Relaxed surfaces of HfSi3 (Cmcm)

Miller indices refer to the conventional cell with roughly a = 3.7 Å, b = 18.9 Å, c = 3.7 Å. A slab's termination, or an adsorbate's site, needn't be the most stable one. Unless it was free, the lattice is the bulk crystal's, which may come from another functional.

A (131) slab (10 Hf and 30 Si atoms), relaxed in PBEsol:
40
Lattice="5.1951 0 0 -1.3108 10.17 0 0 0 25.4954" pbc="T T F"
Si 3.249 2.439 7.513
Si 2.078 5.422 7.643
Si 4.454 5.421 7.641
Si 4.641 0.568 7.975
Hf 0.669 3.137 8.048
Hf 0.713 10.136 8.155
Si -0.589 7.739 8.286
Si 1.93 7.72 8.304
Si 0.649 1.417 10.045
Si 1.95 4.473 9.958
Si 4.582 4.479 9.955
Hf 3.274 2.149 10.346
Hf 3.26 9.072 10.315
Si -0.603 6.733 10.675
Si 1.927 6.726 10.687
Si 0.662 9.695 10.694
Si 1.993 3.468 12.401
Si 4.518 3.469 12.377
Si 3.26 0.5 12.502
Hf 0.659 1.151 12.737
Hf 0.636 8.023 12.758
Si 3.229 8.675 12.994
Si -0.698 5.707 13.095
Si 1.972 5.705 13.118
Si 1.898 2.442 14.82
Si 4.563 2.449 14.808
Si -0.678 9.649 14.802
Hf 3.216 7.026 15.149
Hf 3.23 0.103 15.18
Si 1.908 4.696 15.54
Si 4.54 4.702 15.537
Si 0.645 7.758 15.451
Si 1.884 1.436 17.21
Si 4.56 1.455 17.191
Hf -0.729 9.208 17.341
Hf 0.625 6.038 17.447
Si 1.849 8.607 17.521
Si 2.036 3.753 17.855
Si 4.412 3.753 17.852
Si 3.241 6.736 17.983

A (010) slab (4 Hf and 12 Si atoms), relaxed in PBEsol:
16
Lattice="3.6791 0 0 0 3.6678 0 0 0 31.447" pbc="T T F"
Si 2.759 0 7.423
Si 0.92 1.834 7.408
Hf 0.92 0 9.589
Si 2.759 1.834 10.121
Si 0.92 1.834 11.773
Hf 2.759 0 12.549
Si 0.92 0 14.543
Si 2.759 1.834 14.547
Si 0.92 0 16.9
Si 2.759 1.834 16.904
Hf 0.92 1.834 18.898
Si 2.759 0 19.674
Si 0.92 0 21.326
Hf 2.759 1.834 21.858
Si 2.759 0 24.039
Si 0.92 1.834 24.024

A (021) slab (8 Hf and 24 Si atoms), relaxed in PBEsol:
32
Lattice="3.6678 0 0 -1.8339 10.0888 0 0 0 27.845" pbc="T T F"
Si 1.835 3.909 7.438
Si 0.001 8.253 7.636
Si 1.833 1.741 8.469
Hf 1.835 6.379 8.538
Si 0.001 4.443 9.103
Hf 1.834 9.797 9.088
Si 0.001 7.756 9.933
Si -0.002 2.282 10.062
Si 1.835 5.143 10.906
Si 0 9.886 11.044
Si 1.834 2.982 11.842
Hf 1.834 7.676 11.896
Hf 0 1.098 12.541
Si 0.001 5.778 12.58
Si 0 9.037 13.332
Si -0.001 3.629 13.523
Si 1.835 6.46 14.322
Si 1.834 1.052 14.513
Si 1.833 4.311 15.265
Hf 1.834 8.99 15.304
Hf 0 2.413 15.949
Si 0 7.107 16.003
Si 1.834 0.203 16.801
Si -0.001 4.946 16.939
Si 1.836 7.806 17.783
Si 1.833 2.333 17.912
Si 1.832 5.646 18.742
Hf 0 0.292 18.757
Hf -0.002 3.709 19.307
Si 0.001 8.348 19.376
Si 1.833 1.836 20.209
Si -0.002 6.18 20.407

A (130) slab (8 Hf and 24 Si atoms), relaxed in PBEsol:
32
Lattice="3.6791 0 0 0 10.8865 0 0 0 27.2605" pbc="T T F"
Si 0.92 5.704 7.516
Hf 0.92 3.191 8.242
Si 0.92 0.332 8.278
Si 0.92 7.729 8.771
Si 2.759 4.915 9.084
Si 2.759 1.514 9.198
Hf 2.759 9.585 9.682
Si 2.759 6.943 10.276
Si 0.92 3.974 10.715
Hf 0.92 1.329 11.217
Si 0.92 9.228 11.585
Si 0.92 6.009 11.901
Si 2.759 3.044 12.236
Si 2.759 10.611 12.371
Hf 2.759 7.726 12.905
Si 2.759 5.066 13.452
Si 0.92 2.114 13.808
Hf 0.92 10.34 14.356
Si 0.92 7.455 14.89
Si 0.92 4.135 15.025
Si 2.759 1.17 15.36
Si 2.759 8.838 15.675
Hf 2.759 5.851 16.043
Si 2.759 3.205 16.546
Si 0.92 0.237 16.984
Hf 0.92 8.481 17.579
Si 0.92 5.666 18.063
Si 0.92 2.264 18.177
Si 2.759 10.337 18.49
Hf 2.759 3.988 19.018
Si 2.759 6.847 18.983
Si 2.759 1.475 19.745

A (171) slab (12 Hf and 36 Si atoms), relaxed in PBEsol:
48
Lattice="5.1951 0 0 -1.3267 13.0729 0 0 0 26.4379" pbc="T T F"
Si -0.736 12.015 7.67
Si 2.057 11.975 7.668
Hf 2.034 1.188 8.197
Si 4.641 1.747 8.279
Si 3.26 3.695 8.468
Hf 0.689 4.157 9.209
Si 2.028 10.236 9.309
Si -0.722 10.271 9.316
Si 2.074 6.45 9.521
Si 4.46 6.432 9.516
Hf 3.222 12.636 10.092
Si 0.627 12.869 10.342
Si 0.681 1.871 10.533
Hf 3.284 2.455 11.023
Si -0.619 8.275 11.049
Si 1.924 8.264 11.07
Si 1.984 4.782 11.436
Si 4.561 4.777 11.441
Hf 0.648 10.626 11.694
Si 3.23 11.17 12.22
Si 3.215 0.152 12.438
Hf 0.633 0.642 12.99
Si -0.619 6.503 13.037
Si 1.92 6.497 13.044
Si 1.964 2.963 13.394
Si 4.503 2.957 13.401
Hf 3.252 8.818 13.448
Si 0.669 9.308 14
Si -0.672 11.363 14.218
Hf 1.91 11.907 14.743
Si 1.9 4.678 15.002
Si 4.519 4.683 14.997
Si 1.96 1.196 15.368
Si 4.503 1.185 15.389
Hf 0.6 7.005 15.414
Si 3.203 7.589 15.905
Si 1.931 9.664 16.096
Hf -0.665 9.897 16.346
Si 1.81 3.01 16.917
Si 4.619 3.028 16.922
Si 0.53 12.297 17.129
Si 3.279 12.262 17.121
Hf 3.195 5.303 17.229
Si 0.624 5.765 17.969
Si -0.757 7.713 18.159
Hf 1.85 8.272 18.241
Si 3.293 10.518 18.768
Si 0.501 10.558 18.77

A (152) slab (14 Hf and 42 Si atoms), relaxed in PBEsol:
56
Lattice="8.2066 0 0 -0.0101 10.2541 0 0 0 25.7315" pbc="T T F"
Si 7.971 6.783 7.585
Si 6.98 2.207 8.056
Hf 0.409 4.338 8.377
Si 2.881 3.295 8.513
Si 2.054 6.497 8.533
Si 7.972 8.943 8.583
Hf 1.167 1.031 8.669
Si 4.339 6.119 9.081
Si 2.194 8.839 9.07
Si 3.753 1.224 9.309
Hf 5.335 3.685 9.721
Si 6.96 5.857 9.769
Si 4.564 8.401 9.851
Hf 6.217 0.318 9.984
Si 7.789 2.655 10.228
Si 1.144 5.5 10.642
Si 6.967 8.047 10.655
Si 0.412 0.574 11.093
Hf 2.05 3.025 11.233
Si 3.68 5.181 11.324
Si 1.233 7.759 11.339
Hf 2.869 9.895 11.538
Si 4.497 1.987 11.612
Si 6.076 4.846 12.066
Si 3.771 7.417 12.097
Si 5.341 10.175 12.501
Hf 6.944 2.38 12.717
Si 0.388 4.529 12.841
Si 6.159 7.044 12.891
Hf 7.809 9.193 13.015
Si 1.206 1.397 13.23
Si 2.776 4.156 13.634
Si 0.472 6.727 13.665
Si 2.05 9.586 14.119
Hf 3.678 1.678 14.194
Si 5.315 3.814 14.393
Si 2.867 6.391 14.407
Hf 4.497 8.548 14.498
Si 6.145 0.744 14.639
Si 7.787 3.526 15.076
Si 5.404 6.073 15.089
Si 6.964 8.917 15.503
Hf 0.341 1 15.747
Si 1.983 3.172 15.881
Si 7.794 5.715 15.962
Hf 1.212 7.887 16.01
Si 2.805 0.094 16.422
Si 4.353 2.733 16.661
Si 2.208 5.453 16.651
Hf 5.39 0.288 17.062
Si 6.782 2.63 17.148
Si 4.493 5.076 17.198
Si 3.666 8.277 17.218
Hf 6.138 7.234 17.355
Si 7.774 9.366 17.675
Si 6.783 4.79 18.147

A (151) slab (10 Hf and 30 Si atoms), relaxed in PBEsol:
40
Lattice="5.1951 0 0 1.2788 11.42 0 0 0 24.3523" pbc="T T F"
Si 1.861 9.901 7.485
Si 4.569 9.809 7.563
Si 4.64 1.29 7.75
Si 3.264 3.258 7.656
Hf 2.027 0.754 7.75
Hf 0.688 3.816 8.324
Si 2.072 6.127 8.343
Si 4.46 6.095 8.337
Si 1.965 8.258 9.443
Si 4.566 8.223 9.464
Hf 5.86 10.651 9.844
Si 0.654 1.717 9.95
Si 3.257 11.132 10.118
Hf 3.272 2.367 10.356
Si 1.96 4.722 10.474
Si 4.58 4.72 10.475
Si 1.915 6.725 11.708
Si 4.567 6.717 11.725
Hf 3.24 9.067 11.796
Si 3.245 0.307 12.093
Si 5.835 9.636 12.26
Hf 0.645 0.876 12.556
Si 1.969 3.218 12.644
Si 4.512 3.226 12.628
Si 1.924 5.221 13.878
Si 4.499 5.223 13.877
Hf 5.808 7.576 13.997
Si 1.906 10.231 14.234
Si 3.231 8.226 14.403
Hf 4.498 10.712 14.509
Si 1.92 1.685 14.909
Si 4.513 1.72 14.889
Si 1.813 3.816 16.009
Si 4.62 3.848 16.016
Hf 3.196 6.127 16.029
Si 4.44 8.653 16.603
Hf 1.857 9.189 16.602
Si 5.815 6.685 16.696
Si 4.51 0.134 16.789
Si 2.024 0.042 16.867

A (111) slab (10 Hf and 30 Si atoms), relaxed in PBEsol:
40
Lattice="5.1951 0 0 1.2948 9.4834 0 0 0 26.9967" pbc="T T F"
Si 3.281 8.877 7.512
Hf 5.898 8.171 7.697
Si 4.5 3.54 8.338
Si 2.115 3.567 8.364
Si 4.621 5.944 8.435
Si 2.008 5.957 8.388
Si 3.334 0.803 8.884
Hf 0.726 1.417 9.249
Hf 3.275 7.76 10.074
Si 5.851 8.514 10.226
Si 1.946 3.234 10.834
Si 4.601 3.232 10.807
Si 1.959 5.587 10.982
Si 4.611 5.587 10.971
Si 0.698 0.353 11.692
Hf 3.28 1.079 11.763
Hf 5.869 7.363 12.649
Si 3.265 8.06 12.752
Si 1.985 2.857 13.41
Si 4.528 2.863 13.42
Si 1.994 5.198 13.577
Si 4.536 5.203 13.587
Si 3.257 0 14.245
Hf 0.653 0.698 14.348
Hf 3.242 6.981 15.234
Si 5.824 7.708 15.304
Si 1.911 2.473 16.026
Si 4.563 2.473 16.015
Si 1.921 4.829 16.189
Si 4.575 4.826 16.163
Si 1.965 9.03 16.77
Hf 3.246 0.301 16.923
Hf 5.796 6.643 17.748
Si 3.188 7.258 18.112
Si 1.901 2.116 18.562
Si 4.514 2.103 18.608
Si 4.407 4.493 18.633
Si 2.022 4.521 18.658
Hf 1.918 9.373 19.299
Si 4.536 8.667 19.484

A (043) slab (18 Hf and 54 Si atoms), relaxed in PBEsol:
72
Lattice="3.6678 0 0 -1.8339 29.1268 0 0 0 26.6728" pbc="T T F"
Si 0 8.989 7.591
Si 0 14.616 8.056
Hf 1.834 7.085 8.246
Si 0 5.116 8.658
Si 1.834 18.918 8.662
Si 0 12.354 8.806
Si 0 2.771 9.128
Si 1.834 24.6 9.132
Hf 1.834 10.305 9.221
Hf 0 16.971 9.348
Si 0 28.942 9.727
Si 0 8.158 9.804
Si 1.834 14.996 9.762
Si 1.834 22.331 9.868
Hf 0 20.273 10.28
Si 1.834 5.488 10.379
Si 1.833 12.735 10.449
Hf 1.834 26.97 10.424
Si 1.834 3.16 10.767
Si 0 24.984 10.823
Si 1.834 18.156 10.888
Si 0 10.136 11.163
Hf 0 1.186 11.329
Si -0.001 22.717 11.514
Si 0 15.481 11.601
Hf 1.834 7.888 11.738
Si 0 28.16 11.959
Si 1.834 20.128 12.238
Si 0 5.94 12.265
Si 0 13.232 12.282
Si 0 3.623 12.678
Si 1.834 25.462 12.664
Hf 1.834 11.286 12.772
Hf 0 17.881 12.829
Si 1.834 0.987 13.322
Si 1.834 15.933 13.333
Si 1.834 23.212 13.34
Si 0 9.032 13.351
Hf 0 21.265 13.844
Hf 1.834 27.859 13.901
Si 1.834 6.396 13.995
Si 1.834 13.684 14.008
Si 1.834 4.078 14.408
Si 1.834 19.017 14.435
Si 0 25.914 14.391
Si 0 10.985 14.714
Hf 0 2.131 14.935
Si 0 23.665 15.071
Si 0.001 16.429 15.159
Hf 1.834 8.833 15.344
Si 0 29.01 15.509
Si 0 14.161 15.849
Si 1.834 20.99 15.784
Si 0 6.858 15.905
Hf 1.834 12.175 16.248
Si 1.834 26.41 16.224
Si 0 4.531 16.294
Hf 0 18.873 16.392
Si 1.834 16.815 16.805
Si 1.834 1.86 16.869
Si 0 10.203 16.946
Si 1.834 24.149 16.911
Hf 0 22.175 17.325
Si 1.834 7.248 17.545
Si 1.834 14.546 17.541
Hf 1.834 28.84 17.452
Si 0 26.791 17.867
Si 1.834 4.902 18.014
Si 1.834 20.228 18.011
Hf 0 2.934 18.426
Si 0 24.53 18.617
Si 1.834 1.03 19.082

A (061) slab (10 Hf and 30 Si atoms), relaxed in PBEsol:
40
Lattice="3.6678 0 0 -1.8339 14.4938 0 0 0 26.9367" pbc="T T F"
Si 0 4.377 7.648
Si 1.834 8.972 7.936
Hf 1.834 6.305 8.291
Si 1.834 13.585 8.629
Si 0 10.329 8.962
Hf 1.834 3.149 9.31
Si 1.834 0.376 9.366
Si 0 7.537 9.69
Si 0 5.04 9.934
Si 1.833 11.75 10.094
Hf 1.834 9.132 10.733
Si -0.001 1.839 10.782
Si 0 13.365 11.282
Hf 1.834 5.808 11.713
Si 1.833 3.132 11.982
Si 0 7.671 12.292
Si 0 10.123 12.304
Si 0 0.195 12.488
Hf 1.834 12 12.869
Si 0 4.514 13.209
Si 1.834 1.575 13.728
Hf 1.834 8.583 14.068
Si 1.834 5.894 14.449
Si 0 10.459 14.633
Si 0 12.912 14.644
Si 0 2.956 14.955
Hf 0 0.28 15.224
Si 0 7.217 15.655
Si 1.835 4.25 16.154
Hf 1.834 11.451 16.204
Si 1.835 8.833 16.843
Si 1.834 1.049 17.002
Si 0 13.045 17.247
Hf 0 2.94 17.627
Si 0 5.712 17.571
Si 0 10.254 17.974
Si 1.834 6.997 18.307
Hf 1.834 14.277 18.645
Si 1.834 11.61 19
Si 1.834 1.712 19.289

A (261) slab (16 Hf and 48 Si atoms), relaxed in PBEsol with the first 24 atoms held:
64
Lattice="8.2217 0 0 2.4544 10.6063 0 0 0 26.4647" pbc="T T F"
Hf 4.934 9.481 11.171
Si 5.762 3.863 11.336
Si 3.298 1.409 11.696
Hf 6.58 6.397 11.861
Si 8.227 4.246 12.062
Si 9.045 7.428 12.247
Si 7.399 9.212 12.239
Si 5.762 1.789 12.424
Hf 9.863 10.243 12.625
Si 2.47 4.625 12.79
Si 8.227 2.171 13.15
Hf 3.288 7.159 13.315
Si 4.934 5.008 13.516
Si 5.752 8.19 13.701
Si 4.106 9.974 13.693
Si 2.47 2.551 13.877
Hf 4.116 0.399 14.079
Si 7.399 5.387 14.244
Si 4.934 2.933 14.604
Hf 8.217 7.921 14.769
Si 1.641 5.77 14.97
Si 6.58 0.13 15.146
Si 2.459 8.952 15.155
Si 7.399 3.313 15.331
Hf 8.306 4.146 7.638
Si 1.728 2.076 7.699
Si 2.552 5.133 7.784
Si 9.039 6.746 7.793
Si 9.938 10.183 8.241
Hf 3.151 7.864 8.402
Si 3.928 2.437 8.489
Si 4.07 10.456 8.688
Si 5.712 7.767 9.042
Si 6.59 2.755 9.095
Hf 4.917 4.913 9.052
Si 7.356 5.993 9.264
Si 4.152 0.301 9.53
Si 0.888 3.079 9.847
Hf 8.22 8.676 9.752
Si 6.534 0.66 10.213
Hf 1.62 5.646 10.411
Si 3.304 3.524 10.647
Si 4.119 6.76 10.765
Si 2.443 8.501 10.795
Si 0.803 0.966 10.879
Hf 0.829 1.147 15.522
Si 4.026 6.185 15.781
Si 1.648 3.658 16.028
Hf 4.937 8.716 16.244
Si 6.423 6.336 16.31
Si 3.258 0.896 16.649
Si 7.405 9.922 16.687
Si 4.067 4.048 16.814
Hf 5.751 1.933 16.907
Si 9.301 6.826 17.137
Hf 9.911 9.5 17.539
Si 6.653 4.354 17.597
Si 3.288 7.286 17.945
Si 7.282 7.954 17.898
Si 8.933 4.707 18.117
Si 1.642 0.026 18.177
Si 8.114 1.601 18.16
Hf 2.372 2.698 18.336
Si 3.152 5.11 18.943

A (170) slab (10 Hf and 30 Si atoms), relaxed in PBEsol:
40
Lattice="3.6791 0 0 0 15.9074 0 0 0 27.1874" pbc="T T F"
Si 0.92 13.406 8.251
Si 2.759 11.857 8.356
Si 0.92 1.279 8.473
Hf 2.759 15.181 9.195
Hf 0.92 3.903 9.568
Si 0.92 10.615 9.625
Si 2.759 1.999 9.797
Si 0.92 6.502 9.885
Si 2.759 9.344 10.698
Si 0.92 13.995 10.752
Si 2.759 5.115 11.048
Hf 2.759 12.081 11.291
Hf 0.92 0.927 11.52
Si 0.92 7.977 11.726
Si 2.759 14.9 12.03
Si 0.92 3.56 12.135
Si 0.92 10.997 12.919
Si 2.759 6.459 12.964
Si 2.759 2.019 13.191
Hf 2.759 9.108 13.469
Hf 0.92 13.827 13.718
Si 0.92 5.008 13.997
Si 0.92 0.568 14.224
Si 2.759 11.938 14.269
Si 2.759 3.468 15.053
Si 0.92 8.035 15.157
Si 2.759 14.958 15.461
Hf 2.759 6.1 15.668
Hf 0.92 10.854 15.897
Si 0.92 1.913 16.14
Si 2.759 8.94 16.435
Si 0.92 13.591 16.489
Si 2.759 0.525 17.303
Si 0.92 5.028 17.391
Hf 2.759 3.125 17.62
Si 2.759 12.32 17.562
Hf 0.92 7.754 17.992
Si 2.759 5.749 18.715
Si 0.92 11.078 18.831
Si 2.759 9.529 18.936
